Relaxed surfaces of SrMoO3 (Pm-3m)

Miller indices refer to the conventional cell with roughly a = 4.0 Å. A slab's termination, or an adsorbate's site, needn't be the most stable one. Unless it was free, the lattice is the bulk crystal's, which may come from another functional.

A (100) slab (6 Mo, 18 O and 6 Sr atoms), relaxed in r2SCAN with the first 10 atoms held:
30
Lattice="5.6589 0 0 0 5.6589 0 0 0 25.2871" pbc="T T F"
Sr 0 0 11.655
O 2.829 0 11.655
O 0 2.829 11.655
Sr 2.829 2.829 11.655
Mo 2.829 0 13.632
O 1.415 1.415 13.632
O 4.244 1.415 13.632
Mo 0 2.829 13.632
O 1.415 4.244 13.632
O 4.244 4.244 13.632
O 2.829 0 7.665
O 0 2.829 7.665
Sr 0 0 7.927
Sr 2.829 2.829 7.927
Mo 2.829 0 9.65
Mo 0 2.829 9.65
O 1.415 1.415 9.669
O 4.244 1.415 9.669
O 1.415 4.244 9.669
O 4.244 4.244 9.669
O 2.829 0 15.599
O 0 2.829 15.599
Sr 0 0 15.757
Sr 2.829 2.829 15.757
Mo 2.829 0 17.541
Mo 0 2.829 17.541
O 1.415 1.415 17.557
O 4.244 1.415 17.557
O 1.415 4.244 17.557
O 4.244 4.244 17.557

A (110) slab (8 Mo, 24 O and 8 Sr atoms), relaxed in r2SCAN with the first 16 atoms held:
40
Lattice="5.6589 0 0 0 7.9097 0 0 0 26.7179" pbc="T T F"
O 0 0 11.944
Sr 2.829 0 11.944
Mo 0 1.977 11.944
O 0 3.955 11.944
Sr 2.829 3.955 11.944
Mo 0 5.932 11.944
O 1.415 1.977 13.359
O 4.244 1.977 13.359
O 1.415 5.932 13.359
O 4.244 5.932 13.359
Sr 0 0 14.774
O 2.829 0 14.774
Mo 2.829 1.977 14.774
Sr 0 3.955 14.774
O 2.829 3.955 14.774
Mo 2.829 5.932 14.774
O 4.52 1.977 8.016
O 1.139 5.932 8.016
Sr 0 0 9.135
O 2.829 0 9.074
Mo 3.02 1.977 9.066
Sr 0 3.955 9.135
O 2.829 3.955 9.074
Mo 2.639 5.932 9.066
O 1.271 1.977 10.377
O 4.388 5.932 10.377
O 4.001 1.977 10.743
O 1.657 5.932 10.743
O 1.172 1.977 15.975
O 4.487 5.932 15.975
O 4.101 1.977 16.341
O 1.558 5.932 16.341
O 0 0 17.644
Sr 2.829 0 17.583
O 0 3.955 17.644
Sr 2.829 3.955 17.583
Mo 0.19 1.977 17.652
Mo 5.469 5.932 17.652
O 1.691 1.977 18.702
O 3.968 5.932 18.702

A (211) slab (8 Mo, 24 O and 8 Sr atoms), relaxed in r2SCAN with the first 12 atoms held:
40
Lattice="5.6589 0 0 0 6.9039 0 0 0 28.3667" pbc="T T F"
O 1.415 2.239 12.562
O 4.244 2.239 12.562
Mo 0 1.079 13.373
Sr 0 4.531 13.373
O 2.829 4.531 13.373
O 1.415 6.823 14.183
O 4.244 6.823 14.183
O 0 2.212 14.994
Sr 2.829 2.212 14.994
Mo 2.829 5.664 14.994
O 1.415 4.504 15.804
O 4.244 4.504 15.804
O 2.797 2.211 7.227
Mo 2.914 1.012 8.496
Sr 2.693 4.417 8.58
O 0.025 4.38 8.705
O 4.563 0.283 9.139
O 1.627 6.716 9.286
Mo 0.012 5.721 10.017
O 2.694 2.225 10.094
Sr 5.65 2.342 10.296
O 4.099 4.683 10.858
O 1.296 4.573 11.06
O 0.004 6.893 11.714
Mo 2.81 3.424 11.767
Sr 2.793 6.834 11.802
Mo 5.639 3.32 16.6
Sr 5.622 6.814 16.564
O 2.835 6.755 16.653
O 4.125 2.171 17.306
O 1.271 2.06 17.508
Sr 2.82 4.401 18.07
Mo 2.842 1.023 18.35
O 5.525 4.516 18.276
O 4.457 0.027 19.08
O 1.735 6.463 19.226
O 2.855 2.364 19.661
Sr 5.525 2.326 19.786
Mo 0.086 5.732 19.87
O 5.629 4.533 21.141

A (221) slab (16 Mo, 48 O and 16 Sr atoms, net moment 2.2 μB), relaxed in r2SCAN with the first 26 atoms held:
80
Lattice="8.9268 0 0 3.5042 10.6926 0 0 0 26.0148" pbc="T T F"
O 0.918 1.231 11.681
O 1.794 3.905 11.681
Mo 6.257 3.905 11.681
O 2.67 6.578 11.681
O 3.546 9.251 11.681
Mo 8.009 9.251 11.681
Sr 7.175 0.644 12.344
O 8.051 3.317 12.344
Sr 8.927 5.99 12.344
O 9.803 8.663 12.344
O 4.505 0.056 13.007
Mo 0.918 2.729 13.007
O 5.381 2.729 13.007
O 6.257 5.402 13.007
Mo 2.67 8.075 13.007
O 7.133 8.075 13.007
O 2.711 2.141 13.671
Sr 3.587 4.814 13.671
O 4.463 7.487 13.671
Sr 5.339 10.16 13.671
Mo 4.505 1.553 14.334
O 8.968 1.553 14.334
O 9.844 4.226 14.334
Mo 6.257 6.9 14.334
O 10.72 6.9 14.334
O 11.597 9.573 14.334
O 4.426 0.551 7.459
O 6.862 6.326 7.853
O 6.812 2.453 8.031
Mo 3.266 1.867 8.147
O 9.14 7.773 8.234
Sr 5.338 4.542 8.431
Sr 7.028 9.234 8.476
O 1.851 0.852 8.901
Mo 5.729 1.273 8.887
O 2.896 3.472 9.022
Mo 8.208 6.398 9.03
O 3.594 6.209 9.148
O 4.675 8.879 9.221
Sr 11.113 8.331 9.496
O 9.741 5.462 9.645
Sr 8.732 2.83 9.708
O 8.165 0.281 9.755
O 7.1 4.929 10.22
O 8.707 10.434 10.177
Mo 2.717 5.056 10.323
Mo 4.421 10.397 10.296
O 7.714 7.563 10.452
O 6.176 2.254 10.554
O 4.449 4.497 11.073
Sr 5.24 7.173 11.112
O 6.19 9.92 11.124
Sr 3.554 1.769 11.272
Sr 8.984 8.963 14.69
O 8.117 6.357 14.791
O 6.313 0.933 14.982
Sr 7.293 3.64 14.955
O 3.506 0.204 15.43
O 5.476 5.414 15.549
Mo 9.734 5.719 15.678
Mo 8.114 0.464 15.757
O 4.44 2.935 15.841
O 6.369 8.263 15.916
O 4.312 10.482 16.29
Sr 1.924 2.17 16.392
O 2.609 4.968 16.382
Sr 3.435 8.078 16.366
O 8.047 2.008 16.795
O 8.686 4.819 16.856
O 9.706 7.429 16.868
Mo 4.396 4.775 16.98
Mo 7.076 9.784 17.081
O 10.596 10.076 17.147
Sr 5.709 1.656 17.608
Sr 6.966 6.397 17.736
O 4.463 6.453 17.771
Mo 9.094 8.973 17.796
O 3.455 0.654 18.038
O 5.449 3.98 18.197
O 7.592 8.461 18.826
